Relaxed surfaces of WVNi2B2 (Pmn21)

Miller indices refer to the conventional cell with roughly a = 3.2 Å, b = 5.6 Å, c = 6.5 Å. A slab's termination, or an adsorbate's site, needn't be the most stable one. Unless it was free, the lattice is the bulk crystal's, which may come from another functional.

A (120) slab (20 B, 20 Ni, 10 V and 10 W atoms), relaxed in r2SCAN:
60
Lattice="6.513 0 0 0 8.5414 0 0 0 24.4207" pbc="T T F"
B 5.69 3.58 7.502
B 4.068 7.833 7.457
V 5.329 1.378 7.709
W 4.431 5.661 7.713
Ni 3.691 3.223 7.926
Ni 6.108 7.555 7.886
Ni 0.371 5.217 8.047
Ni 2.886 0.905 8.054
B 0.872 0.539 8.362
W 1.087 2.792 8.402
B 2.401 4.801 8.384
V 2.162 7.063 8.403
B 4.084 1.798 9.499
B 5.661 6.048 9.53
V 5.381 3.741 9.723
W 4.369 8.021 9.707
Ni 6.149 1.325 10.008
Ni 3.619 5.568 10.058
Ni 0.39 7.613 10.141
Ni 2.879 3.313 10.203
V 2.12 0.905 10.482
W 1.12 5.181 10.484
B 0.845 2.874 10.665
B 2.414 7.167 10.669
B 4.101 4.191 11.625
B 5.67 8.441 11.639
W 4.356 1.891 11.811
V 5.396 6.166 11.813
Ni 6.143 3.755 12.106
Ni 3.636 7.995 12.153
Ni 0.38 1.468 12.268
Ni 2.887 5.708 12.315
V 2.139 3.297 12.607
W 1.1 7.572 12.61
B 2.413 1.021 12.781
B 0.845 5.272 12.795
B 5.67 2.296 13.752
B 4.102 6.589 13.756
V 5.376 0.016 13.939
W 4.377 4.282 13.936
Ni 6.136 6.15 14.218
Ni 3.646 1.85 14.279
Ni 0.362 3.895 14.363
Ni 2.893 8.137 14.413
W 1.112 1.442 14.714
V 2.124 5.722 14.698
B 2.404 3.415 14.891
B 0.828 7.665 14.922
V 5.419 2.4 16.017
B 5.658 4.662 16.036
W 4.343 6.671 16.019
B 4.128 0.383 16.059
Ni 6.142 0.017 16.366
Ni 3.628 4.246 16.373
Ni 2.851 1.908 16.535
Ni 0.434 6.239 16.495
W 1.175 3.802 16.707
V 2.073 8.085 16.711
B 2.434 5.883 16.919
B 0.812 1.629 16.964

A (112) slab (20 B, 20 Ni, 10 V and 10 W atoms), relaxed in r2SCAN with the first 18 atoms held:
60
Lattice="6.4961 0 0 3.1564 8.5712 0 0 0 24.3889" pbc="T T F"
B 4.07 1.611 10.55
B 3.163 8.098 10.581
Ni 8.456 6.418 10.668
Ni 6.248 6.607 11.604
B 7.462 2.845 11.712
B 4.977 4.948 11.659
V 2.752 4.366 11.924
V 7.873 8.543 12.051
Ni 0.59 0.86 12.156
Ni 2.799 1.814 12.197
W 5.214 2.671 12.309
W 3.833 6.85 12.433
B 8.081 6.287 12.698
B 5.648 8.372 12.667
Ni 6.878 4.607 12.785
Ni 4.669 4.796 13.721
B 5.883 1.034 13.829
B 3.398 3.137 13.776
B 4.886 -0.001 7.526
Ni 6.19 1.696 7.517
B 4.13 6.414 7.632
V 5.956 7.962 7.832
V 7.804 3.576 7.935
Ni 3.712 4.491 7.929
Ni 5.9 5.491 7.941
W 8.335 6.31 8.139
W 3.798 1.87 8.279
B 5.564 3.483 8.293
B 1.607 1.357 8.368
Ni 3.523 8.19 8.39
B 2.56 4.64 9.586
B 6.586 6.748 9.566
Ni 7.865 8.421 9.556
V 6.316 1.767 9.91
V 4.322 6.165 9.852
Ni 2.172 2.662 10.061
Ni 4.394 3.624 10.063
W 6.788 4.465 10.148
W 2.227 0.077 10.286
V 1.199 2.572 14.089
V 6.29 6.761 14.228
Ni 1.203 0.02 14.304
Ni 8.645 7.622 14.301
W 3.618 0.881 14.45
W 2.274 5.043 14.507
Ni 5.271 2.784 14.848
B 6.485 4.485 14.811
B 4.053 6.578 14.789
B 1.828 1.291 15.991
Ni 3.14 3.024 16.005
V 6.132 0.759 16.087
B 7.551 7.751 16.098
V 4.748 4.894 16.232
Ni 7.138 5.77 16.418
Ni 2.874 6.716 16.443
W 5.304 7.624 16.413
W 7.159 3.256 16.529
B 2.437 4.793 16.762
Ni 3.824 0.974 16.914
B 5.08 2.637 16.879

A (011) slab (12 B, 12 Ni, 6 V and 6 W atoms), relaxed in r2SCAN with the first 14 atoms held:
36
Lattice="3.2019 0 0 0 8.6236 0 0 0 27.4746" pbc="T T F"
B 1.601 3.085 11.639
Ni 0 6.708 11.567
Ni 0 1.797 12.023
V 1.601 8.46 12.452
V 0 4.37 12.708
B 1.601 6.098 12.726
B 0 0.714 13.875
W 1.601 2.475 13.908
W 0 7.004 14.159
Ni 1.601 5 14.567
B 0 3.767 15.007
Ni 1.601 0.152 15.096
Ni 0 1.789 15.836
B 1.601 6.789 15.908
B 1.601 8.065 7.58
Ni 0 6.893 7.659
V 1.601 4.804 8.308
V 0 0.799 8.401
B 1.601 2.335 8.55
B 0 5.684 9.557
W 1.601 7.354 9.644
W 0 3.326 9.75
Ni 1.601 1.296 10.332
B 0 0.071 10.713
Ni 1.601 5.033 10.879
Ni 0 5.481 16.316
V 1.601 3.51 16.737
B 1.601 1.182 17.022
V 0 8.089 16.953
B 0 4.365 18.231
W 1.601 6.175 18.207
W 0 2.076 18.381
Ni 1.601 0.09 18.833
B 0 7.478 19.071
Ni 1.601 3.841 19.361
Ni 0 5.622 19.974

A (001) slab (8 B, 8 Ni, 4 V and 4 W atoms), relaxed in r2SCAN with the first 10 atoms held:
24
Lattice="3.2019 0 0 0 5.6522 0 0 0 27.0145" pbc="T T F"
B 0 2.923 11.095
W 1.601 1.247 11.35
V 1.601 4.07 12.388
B 0 0.067 12.659
Ni 0 2.253 13.131
Ni 1.601 0.621 13.883
B 1.601 2.729 14.351
W 0 4.405 14.607
V 0 1.583 15.645
B 1.601 5.585 15.915
Ni 1.601 0.684 7.496
B 1.601 2.766 7.951
W 0 4.341 8.135
V 0 1.639 9.045
B 1.601 5.576 9.395
Ni 1.601 3.426 9.938
Ni 0 5.047 10.6
Ni 1.601 3.378 16.406
Ni 0 5.011 17.071
B 0 2.93 17.608
W 1.601 1.196 17.961
V 1.601 4.158 18.843
B 0 0.021 19.034
Ni 0 2.223 19.535
